Relaxed structures from a DFT study of Hf on Al's site at the antiphase boundary on (111) in Al3Sc (Pm-3m)

They can include metastable forms and reference structures, such as a clean host or a free molecule. Learned potentials proposed many of the starting structures, and made any amorphous part.

A guest at one site (Al89HfSc30), relaxed in r2SCAN:
120
Lattice="8.6692 -5.0052 0 0 10.0104 0 -1.3245 -0.7647 23.8138" pbc="T T T"
Sc 5.724 -3.374 1.196
Al 1.39 -0.87 1.201
Al 4.279 -0.87 1.201
Al 7.169 -0.872 1.199
Al -0.055 1.632 1.201
Sc 2.835 1.633 1.199
Al 5.724 1.631 1.2
Al 1.389 4.135 1.2
Al 4.279 4.135 1.2
Al 7.169 4.135 1.201
Sc -0.056 6.638 1.194
Al 2.832 6.637 1.203
Sc -0.056 3.304 3.546
Sc 5.725 3.301 3.549
Al 7.163 -4.202 3.564
Sc 2.837 -1.701 3.553
Al 5.725 -1.707 3.562
Al 1.391 0.802 3.562
Al 4.279 0.801 3.564
Al 7.174 0.802 3.559
Al 2.834 3.305 3.564
Al 1.386 5.81 3.562
Al 4.284 5.808 3.563
Al -0.055 8.307 3.562
Al 4.284 -2.527 5.92
Al 7.177 -2.531 5.919
Sc -0.055 -0.032 5.933
Al 2.843 -0.037 5.925
Sc 5.733 -0.036 5.921
Al 1.387 2.48 5.907
Al 4.298 2.476 5.923
Al 7.168 2.472 5.917
Al -0.05 4.974 5.916
Sc 2.838 4.983 5.934
Al 5.727 4.975 5.915
Al 1.401 7.485 5.92
Sc 5.728 -3.373 8.298
Al 1.388 -0.854 8.291
Al 4.301 -0.828 8.323
Al 7.158 -0.849 8.292
Al -0.067 1.637 8.296
Al 5.716 1.634 8.309
Sc 2.8 1.67 8.263
Al 7.184 4.144 8.276
Al 1.403 4.174 8.286
Al 4.269 4.154 8.286
Sc -0.039 6.655 8.284
Al 2.84 6.659 8.288
Sc 2.832 -1.713 10.595
Sc -0.032 3.329 10.558
Sc 5.771 3.38 10.569
Al 1.372 0.788 10.704
Al 7.179 0.826 10.701
Al 4.295 5.842 10.726
Al 7.199 -4.161 10.768
Al 5.757 -1.675 10.787
Hf 4.272 0.867 10.806
Al 2.872 3.379 10.755
Al 1.395 5.823 10.764
Al -0.039 8.328 10.768
Al 4.372 -2.455 13.086
Al 2.892 0.01 13.13
Al 5.804 0.009 13.127
Al 1.495 2.522 13.054
Al 7.224 2.513 13.071
Al 0.004 5.023 13.083
Al 5.826 5.041 13.086
Al 2.906 5.054 13.104
Al 0.041 0.003 13.154
Sc 7.288 -2.504 13.293
Sc 4.359 2.555 13.313
Sc 1.45 7.514 13.296
Sc 1.499 4.19 15.527
Al 5.823 -3.327 15.572
Al 1.496 -0.809 15.569
Sc 4.386 -0.831 15.596
Al 7.277 -0.811 15.561
Al 0.066 1.678 15.567
Al 2.935 1.671 15.58
Al 5.836 1.672 15.563
Al 4.389 4.207 15.585
Sc 7.271 4.187 15.554
Al 0.032 6.682 15.571
Al 2.947 6.69 15.565
Al 7.281 -4.143 17.931
Al 2.935 -1.653 17.937
Al 5.841 -1.649 17.944
Sc 1.503 0.854 17.93
Al 4.392 0.862 17.939
Sc 7.28 0.854 17.922
Al 0.054 3.355 17.926
Al 2.945 3.363 17.932
Al 5.826 3.355 17.931
Al 1.499 5.864 17.927
Sc 4.392 5.866 17.926
Al 0.052 8.362 17.936
Al 4.396 -2.475 20.295
Sc 7.288 -2.475 20.307
Al 0.057 0.026 20.294
Al 2.955 0.026 20.293
Al 5.838 0.025 20.294
Al 1.506 2.535 20.289
Sc 4.396 2.53 20.304
Al 7.284 2.532 20.29
Al 0.066 5.031 20.286
Al 2.946 5.03 20.29
Al 5.844 5.03 20.288
Sc 1.503 7.536 20.306
Al 5.842 -3.307 22.654
Al 1.508 -0.803 22.653
Sc 4.397 -0.804 22.658
Al 7.288 -0.805 22.652
Al 0.062 1.699 22.653
Al 2.953 1.698 22.654
Al 5.841 1.699 22.654
Sc 1.507 4.202 22.655
Al 4.396 4.202 22.652
Sc 7.287 4.202 22.656
Al 0.063 6.705 22.654
Al 2.952 6.705 22.654

A guest at one site (Al89HfSc30), relaxed in r2SCAN:
120
Lattice="8.6692 -5.0052 0 0 10.0104 0 -1.3245 -0.7647 23.8138" pbc="T T T"
Sc 5.717 -3.373 1.196
Al 1.382 -0.87 1.201
Al 4.273 -0.869 1.2
Al 7.164 -0.872 1.2
Al -0.062 1.632 1.201
Sc 2.829 1.633 1.2
Al 5.717 1.632 1.199
Al 1.383 4.135 1.2
Al 4.272 4.135 1.199
Al 7.162 4.135 1.2
Sc -0.063 6.638 1.196
Al 2.827 6.64 1.2
Al 7.16 -4.208 3.566
Sc 2.826 -1.702 3.555
Al 5.719 -1.711 3.568
Al 1.383 0.799 3.568
Al 4.271 0.797 3.567
Al 7.168 0.8 3.564
Sc -0.061 3.298 3.555
Al 2.826 3.301 3.567
Sc 5.716 3.3 3.55
Al 1.378 5.808 3.568
Al 4.277 5.808 3.564
Al -0.064 8.305 3.566
Al 4.277 -2.539 5.918
Al 7.176 -2.536 5.929
Sc -0.062 -0.036 5.941
Al 2.826 -0.042 5.938
Sc 5.721 -0.039 5.933
Al 1.377 2.469 5.938
Al 4.285 2.474 5.927
Al 7.165 2.47 5.923
Al -0.06 4.973 5.918
Sc 2.827 4.974 5.933
Al 5.721 4.97 5.923
Al 1.392 7.483 5.929
Sc 5.716 -3.367 8.294
Al 4.294 -0.863 8.286
Al 7.162 -0.872 8.281
Al 5.731 1.629 8.294
Sc 2.859 1.65 8.287
Al 1.4 4.15 8.286
Al 4.276 4.148 8.294
Al 7.188 4.15 8.297
Sc -0.058 6.634 8.294
Al 2.826 6.639 8.281
Al 1.371 -0.837 8.364
Al -0.039 1.606 8.364
Sc 2.896 -1.758 10.58
Sc 5.748 3.319 10.566
Sc -0.075 3.387 10.58
Al 4.328 0.773 10.741
Al 7.172 0.84 10.706
Al 2.834 3.362 10.741
Al 4.314 5.791 10.706
Al 7.206 -4.179 10.776
Al 5.753 -1.696 10.767
Al 1.408 5.831 10.767
Al -0.016 8.33 10.776
Hf 1.436 0.829 10.947
Al 4.393 -2.517 13.089
Al 2.971 -0.031 13.133
Al 5.846 0.013 13.11
Al 7.244 2.521 13.086
Al 1.459 2.588 13.133
Al 5.805 5.013 13.086
Al 0.016 5.063 13.089
Al 2.934 5.056 13.11
Al 0.024 0.014 13.215
Sc 4.324 2.496 13.232
Sc 7.296 -2.503 13.276
Sc 1.48 7.57 13.276
Sc 4.395 -0.806 15.539
Al 5.839 1.7 15.537
Sc 1.499 4.209 15.539
Al 4.392 4.206 15.537
Sc 7.281 4.204 15.548
Al 5.818 -3.315 15.551
Al 1.506 -0.797 15.579
Al 7.278 -0.793 15.551
Al 0.062 1.703 15.579
Al 2.937 1.696 15.574
Al 0.038 6.696 15.551
Al 2.952 6.699 15.551
Al 7.281 -4.137 17.925
Al 2.942 -1.641 17.923
Al 5.837 -1.637 17.919
Sc 1.504 0.869 17.937
Al 4.392 0.869 17.921
Sc 7.281 0.868 17.912
Al 0.05 3.368 17.923
Al 2.948 3.369 17.921
Al 5.826 3.364 17.909
Al 1.501 5.874 17.919
Sc 4.392 5.871 17.912
Al 0.058 8.374 17.925
Al 4.394 -2.467 20.28
Sc 7.283 -2.469 20.295
Al 0.054 0.031 20.289
Al 2.952 0.033 20.286
Al 5.836 0.033 20.283
Al 1.504 2.54 20.286
Sc 4.393 2.536 20.294
Al 7.283 2.539 20.282
Al 0.06 5.039 20.28
Al 2.946 5.038 20.283
Al 5.84 5.038 20.282
Sc 1.503 7.542 20.295
Al 5.837 -3.304 22.649
Sc 4.394 -0.802 22.65
Al 7.283 -0.802 22.649
Al 5.837 1.701 22.648
Sc 1.503 4.206 22.65
Al 4.392 4.204 22.648
Al 0.057 6.707 22.649
Al 2.948 6.708 22.649
Al 1.503 -0.802 22.651
Al 0.057 1.703 22.651
Al 2.948 1.702 22.65
Sc 7.281 4.203 22.651

A guest at one site (Al89HfSc30), relaxed in r2SCAN:
120
Lattice="8.6692 -5.0052 0 0 10.0104 0 -1.3245 -0.7647 23.8138" pbc="T T T"
Sc 5.712 -3.367 1.192
Al 8.6 -3.367 1.193
Al 1.376 -0.863 1.19
Al 4.268 -0.863 1.195
Al 7.155 -0.864 1.19
Sc 2.822 1.637 1.192
Al 5.711 1.64 1.195
Sc 8.598 1.641 1.187
Al 1.374 4.141 1.192
Al 4.268 4.14 1.193
Al 7.156 4.143 1.196
Al 2.82 6.649 1.192
Sc 2.817 -1.688 3.541
Al 1.371 0.807 3.549
Sc -0.076 3.307 3.542
Sc 5.704 3.314 3.55
Al 1.356 5.824 3.538
Al 4.268 5.816 3.55
Al 7.14 -4.195 3.566
Al 5.707 -1.691 3.552
Al 4.255 0.82 3.569
Al 7.145 0.813 3.552
Al 2.82 3.305 3.552
Al -0.079 8.318 3.554
Al 4.269 -2.521 5.904
Al 7.158 -2.52 5.917
Sc -0.072 -0.015 5.925
Al 2.817 -0.015 5.915
Sc 5.704 -0.023 5.93
Al 1.377 2.477 5.902
Al 7.139 2.491 5.925
Al -0.096 4.99 5.907
Sc 2.767 5.014 5.863
Al 1.36 7.512 5.908
Al 4.271 2.527 5.978
Al 5.68 4.97 5.977
Al 1.315 4.129 8.203
Al 2.81 6.738 8.206
Sc 5.74 -3.274 8.32
Al 1.348 -0.856 8.294
Al 4.284 -0.817 8.283
Al 7.155 -0.826 8.293
Al -0.078 1.632 8.284
Sc 2.78 1.61 8.321
Al 5.688 1.69 8.3
Al 7.118 4.162 8.296
Sc -0.071 6.658 8.292
Hf 4.147 4.259 8.451
Sc 2.878 -1.686 10.551
Sc -0.014 3.3 10.556
Al 1.409 0.793 10.745
Al 7.212 0.788 10.719
Sc 5.786 3.277 10.669
Al 1.47 5.782 10.735
Al 7.226 -4.211 10.779
Al 5.763 -1.668 10.79
Al 4.322 0.812 10.792
Al 4.358 5.834 10.844
Al -0.008 8.305 10.766
Al 2.902 3.272 10.853
Al 4.392 -2.482 13.101
Al 0.073 0 13.14
Al 2.951 -0.009 13.091
Al 5.85 -0.001 13.141
Al 1.502 2.511 13.1
Al 7.298 2.482 13.106
Al 0.077 4.99 13.072
Al 5.838 4.996 13.12
Al 2.961 4.982 13.184
Sc 7.287 -2.503 13.278
Sc 4.408 2.485 13.332
Sc 1.518 7.496 13.258
Al 1.517 -0.818 15.549
Al 5.834 -3.325 15.56
Sc 4.402 -0.815 15.56
Al 7.298 -0.811 15.552
Al 0.074 1.68 15.56
Al 2.945 1.67 15.578
Al 5.861 1.677 15.579
Sc 1.515 4.181 15.564
Al 4.406 4.196 15.578
Sc 7.292 4.187 15.554
Al 0.062 6.68 15.551
Al 2.969 6.686 15.556
Al 7.29 -4.147 17.927
Al 2.947 -1.651 17.926
Al 5.847 -1.645 17.93
Sc 1.51 0.854 17.917
Al 4.404 0.856 17.937
Sc 7.296 0.856 17.916
Al 0.057 3.353 17.925
Al 2.96 3.358 17.936
Al 5.84 3.356 17.932
Al 1.514 5.865 17.929
Sc 4.402 5.866 17.919
Al 0.069 8.363 17.925
Al 4.398 -2.468 20.284
Sc 7.289 -2.472 20.298
Al 0.06 0.027 20.287
Al 2.957 0.028 20.283
Al 5.84 0.028 20.285
Al 1.509 2.535 20.284
Sc 4.398 2.533 20.303
Al 7.289 2.535 20.282
Al 0.067 5.033 20.282
Al 2.951 5.033 20.287
Al 5.847 5.032 20.284
Sc 1.509 7.538 20.298
Al 5.836 -3.301 22.648
Al 1.501 -0.8 22.648
Sc 4.391 -0.799 22.646
Al 7.282 -0.8 22.646
Al 0.055 1.704 22.648
Al 2.947 1.703 22.648
Al 5.835 1.704 22.648
Sc 1.501 4.206 22.649
Al 4.392 4.205 22.648
Sc 7.28 4.206 22.646
Al 0.057 6.708 22.644
Al 2.946 6.711 22.646

A guest at one site (Al89HfSc30), relaxed in r2SCAN:
120
Lattice="8.6692 -5.0052 0 0 10.0104 0 -1.3245 -0.7647 23.8138" pbc="T T T"
Al 8.598 -3.371 1.195
Sc 5.68 -3.301 1.201
Al 7.165 -0.868 1.203
Al 4.263 -0.849 1.205
Sc 2.831 1.635 1.201
Al 5.733 1.64 1.208
Al 1.396 4.117 1.205
Al 4.286 4.145 1.208
Hf 7.171 4.14 1.207
Sc -0.019 6.57 1.201
Al 2.831 6.639 1.203
Al 1.379 9.132 1.195
Al 7.154 -4.213 3.573
Sc 2.843 -1.713 3.567
Al 5.723 -1.706 3.594
Al 1.364 0.788 3.561
Al 4.259 0.788 3.578
Al 7.17 0.813 3.577
Sc -0.062 3.319 3.567
Al 2.813 3.295 3.578
Sc 5.673 3.276 3.632
Al 1.384 5.81 3.594
Al 4.289 5.803 3.577
Al -0.072 8.302 3.573
Al 4.278 -2.532 5.947
Al 7.175 -2.532 5.939
Al 2.833 -0.037 5.94
Al 1.385 2.472 5.94
Al -0.054 4.971 5.947
Al 1.394 7.479 5.939
Sc -0.05 -0.029 5.968
Sc 5.723 -0.032 5.953
Al 4.275 2.468 5.965
Al 7.178 2.471 5.953
Sc 2.834 4.973 5.953
Al 5.729 4.98 5.953
Sc 5.726 -3.368 8.319
Al 1.385 -0.863 8.315
Al 4.292 -0.86 8.311
Al 7.161 -0.863 8.313
Al -0.055 1.631 8.315
Sc 2.833 1.635 8.318
Al 5.721 1.624 8.317
Al 1.402 4.147 8.311
Al 4.267 4.142 8.317
Al 7.186 4.149 8.32
Sc -0.053 6.643 8.319
Al 2.833 6.633 8.313
Sc 2.849 -1.692 10.587
Sc -0.041 3.313 10.587
Sc 5.741 3.314 10.583
Al 1.397 0.807 10.723
Al 7.176 0.807 10.731
Al 4.287 5.811 10.731
Al 7.188 -4.189 10.78
Al 5.744 -1.693 10.777
Al 4.298 0.816 10.78
Al 2.856 3.314 10.78
Al 1.406 5.821 10.777
Al -0.034 8.32 10.78
Al 4.371 -2.482 13.08
Al 0.046 0.026 13.127
Al 2.927 0.019 13.079
Al 5.827 0.028 13.131
Al 1.48 2.525 13.079
Al 7.259 2.525 13.081
Al 0.036 5.026 13.08
Al 2.938 5.032 13.131
Al 5.817 5.024 13.081
Sc 7.264 -2.478 13.279
Sc 4.373 2.525 13.28
Sc 1.486 7.53 13.279
Al 5.823 -3.315 15.549
Al 1.504 -0.796 15.548
Sc 4.394 -0.802 15.536
Al 7.284 -0.794 15.549
Al 0.063 1.7 15.548
Al 2.93 1.691 15.548
Al 5.844 1.699 15.547
Sc 1.502 4.206 15.536
Al 4.393 4.212 15.547
Sc 7.28 4.203 15.542
Al 0.041 6.7 15.549
Al 2.954 6.706 15.549
Al 7.282 -4.133 17.913
Al 2.94 -1.641 17.911
Al 5.839 -1.638 17.916
Sc 1.505 0.869 17.899
Al 4.39 0.865 17.913
Sc 7.28 0.866 17.902
Al 0.049 3.366 17.911
Al 2.944 3.369 17.913
Al 5.825 3.363 17.906
Al 1.501 5.876 17.916
Sc 4.39 5.872 17.902
Al 0.062 8.373 17.913
Al 4.391 -2.465 20.267
Sc 7.282 -2.47 20.291
Al 0.069 0.04 20.255
Al 2.954 0.032 20.271
Al 5.837 0.034 20.281
Al 1.504 2.542 20.271
Sc 4.386 2.532 20.277
Al 7.277 2.533 20.262
Al 0.061 5.035 20.267
Al 2.948 5.038 20.281
Al 5.832 5.036 20.262
Sc 1.502 7.541 20.291
Al 5.837 -3.313 22.644
Al 1.521 -0.795 22.646
Sc 4.394 -0.818 22.643
Al 7.279 -0.803 22.632
Al 0.072 1.715 22.646
Sc 1.488 4.214 22.643
Sc 7.331 4.233 22.576
Al 0.049 6.712 22.644
Al 2.945 6.705 22.632
Al 2.971 1.715 22.659
Al 5.843 1.712 22.657
Al 4.404 4.205 22.657

A guest at one site (Al89HfSc30), relaxed in r2SCAN:
120
Lattice="8.6692 -5.0052 0 0 10.0104 0 -1.3245 -0.7647 23.8138" pbc="T T T"
Sc 5.758 -3.301 1.202
Al 4.274 -0.869 1.204
Al 7.175 -0.849 1.204
Al -0.061 1.634 1.203
Sc 2.789 1.563 1.201
Al 5.705 1.643 1.211
Al 1.39 4.128 1.198
Hf 4.268 4.14 1.205
Al 7.151 4.143 1.209
Sc -0.062 6.639 1.201
Al 2.84 6.637 1.196
Al 1.372 9.122 1.203
Al 7.146 -4.207 3.582
Sc 2.826 -1.688 3.566
Al 5.712 -1.706 3.593
Al 1.381 0.803 3.59
Al 4.265 0.81 3.58
Al 7.175 0.79 3.575
Sc -0.079 3.293 3.567
Al 2.836 3.297 3.571
Sc 5.762 3.275 3.634
Al 1.4 5.792 3.564
Al 4.283 5.798 3.569
Al -0.048 8.297 3.578
Al 4.272 -2.538 5.936
Al 2.823 -0.038 5.946
Al 1.383 2.471 5.936
Al -0.064 4.969 5.94
Al 1.393 7.481 5.945
Al 7.17 -2.528 5.951
Sc -0.066 -0.032 5.952
Sc 5.711 -0.033 5.952
Al 4.268 2.477 5.958
Al 7.172 2.462 5.959
Sc 2.82 4.975 5.969
Al 5.709 4.98 5.953
Sc 5.716 -3.368 8.318
Al 1.379 -0.868 8.311
Al 4.287 -0.858 8.311
Al 7.157 -0.867 8.311
Al -0.066 1.629 8.312
Sc 2.825 1.636 8.317
Al 5.715 1.623 8.315
Al 1.395 4.148 8.313
Al 4.261 4.142 8.319
Al 7.183 4.148 8.312
Sc -0.061 6.64 8.321
Al 2.823 6.634 8.317
Sc 2.85 -1.692 10.587
Sc -0.041 3.313 10.585
Sc 5.739 3.314 10.582
Al 1.394 0.805 10.726
Al 7.173 0.804 10.729
Al 4.285 5.812 10.729
Al 7.185 -4.19 10.779
Al 5.744 -1.692 10.776
Al 4.296 0.816 10.78
Al 2.854 3.313 10.779
Al 1.403 5.822 10.778
Al -0.036 8.319 10.779
Al 4.37 -2.479 13.079
Al 0.047 0.028 13.131
Al 2.929 0.02 13.08
Al 5.828 0.027 13.13
Al 1.481 2.526 13.079
Al 7.26 2.528 13.08
Al 0.039 5.023 13.08
Al 2.939 5.035 13.131
Al 5.817 5.024 13.082
Sc 7.264 -2.48 13.278
Sc 4.375 2.525 13.276
Sc 1.483 7.532 13.278
Al 1.508 -0.794 15.549
Sc 4.395 -0.801 15.538
Al 7.287 -0.795 15.547
Al 0.069 1.699 15.547
Al 2.936 1.692 15.548
Al 5.849 1.7 15.545
Sc 1.506 4.204 15.54
Al 4.398 4.214 15.545
Sc 7.287 4.206 15.539
Al 0.047 6.698 15.549
Al 2.959 6.704 15.545
Al 5.826 -3.311 15.551
Al 7.29 -4.134 17.916
Al 2.944 -1.641 17.912
Al 5.843 -1.635 17.916
Sc 1.512 0.866 17.902
Al 4.399 0.867 17.914
Sc 7.286 0.869 17.898
Al 0.051 3.364 17.909
Al 2.957 3.368 17.91
Al 5.838 3.365 17.909
Al 1.507 5.877 17.914
Sc 4.402 5.873 17.903
Al 0.063 8.376 17.917
Al 4.404 -2.465 20.267
Sc 7.295 -2.468 20.293
Al 0.065 0.031 20.27
Al 2.958 0.035 20.277
Al 5.839 0.031 20.275
Al 1.517 2.533 20.261
Sc 4.407 2.534 20.277
Al 7.29 2.543 20.272
Al 0.058 5.044 20.251
Al 2.963 5.036 20.264
Al 5.847 5.039 20.276
Sc 1.514 7.54 20.292
Al 5.845 -3.306 22.632
Al 1.511 -0.801 22.632
Sc 4.396 -0.817 22.645
Al 7.269 -0.796 22.648
Al 0.072 1.705 22.646
Sc 1.459 4.232 22.575
Sc 7.301 4.214 22.642
Al 0.049 6.72 22.646
Al 2.953 6.697 22.645
Al 2.945 1.711 22.657
Al 5.818 1.718 22.66
Al 4.387 4.205 22.657
